Relaxed point defects in Ti4Al2CO (P-3m1)

Each is one defect in a periodic cell, named by the atoms that it adds and removes. Nearby atoms may have rearranged, and its site needn't be the most stable one. Unless it was free, the lattice is the bulk crystal's, which may come from another functional.

One interstitial He atom (Al6C3HeO3Ti12), relaxed in r2SCAN with the lattice free:
25
Lattice="0 0 -13.8416 4.5132 2.6057 -13.8416 4.5132 -2.6057 13.8416" pbc="T T T"
Ti 3.046 1.751 -21.995
Al 3.031 1.743 -17.329
Ti 1.508 0.863 -15.053
Ti 4.524 0.876 -15.053
Ti 2.987 1.717 -12.72
He 0.011 -0.001 -11.604
Al 4.524 0.654 -10.298
Al 1.7 0.974 -10.298
Ti 1.489 -0.855 -8.154
Ti 4.524 -0.9 -8.154
O 0.011 -0.001 -6.885
O 3.02 -0.001 -6.908
O 6.028 -0.001 -6.908
Ti 1.518 0.869 -5.659
Ti 4.524 0.864 -5.659
Al 1.504 -0.863 -3.488
Al 4.524 -0.883 -3.488
Ti 3.027 -1.743 -1.211
C 0.011 -0.001 -0.064
C 3.02 -0.001 -0.042
C 6.028 -0.001 -0.042
Ti 1.548 -0.889 1.121
Ti 4.524 -0.832 1.121
Al 2.835 -1.632 3.544
Ti 3.017 -1.737 8.182
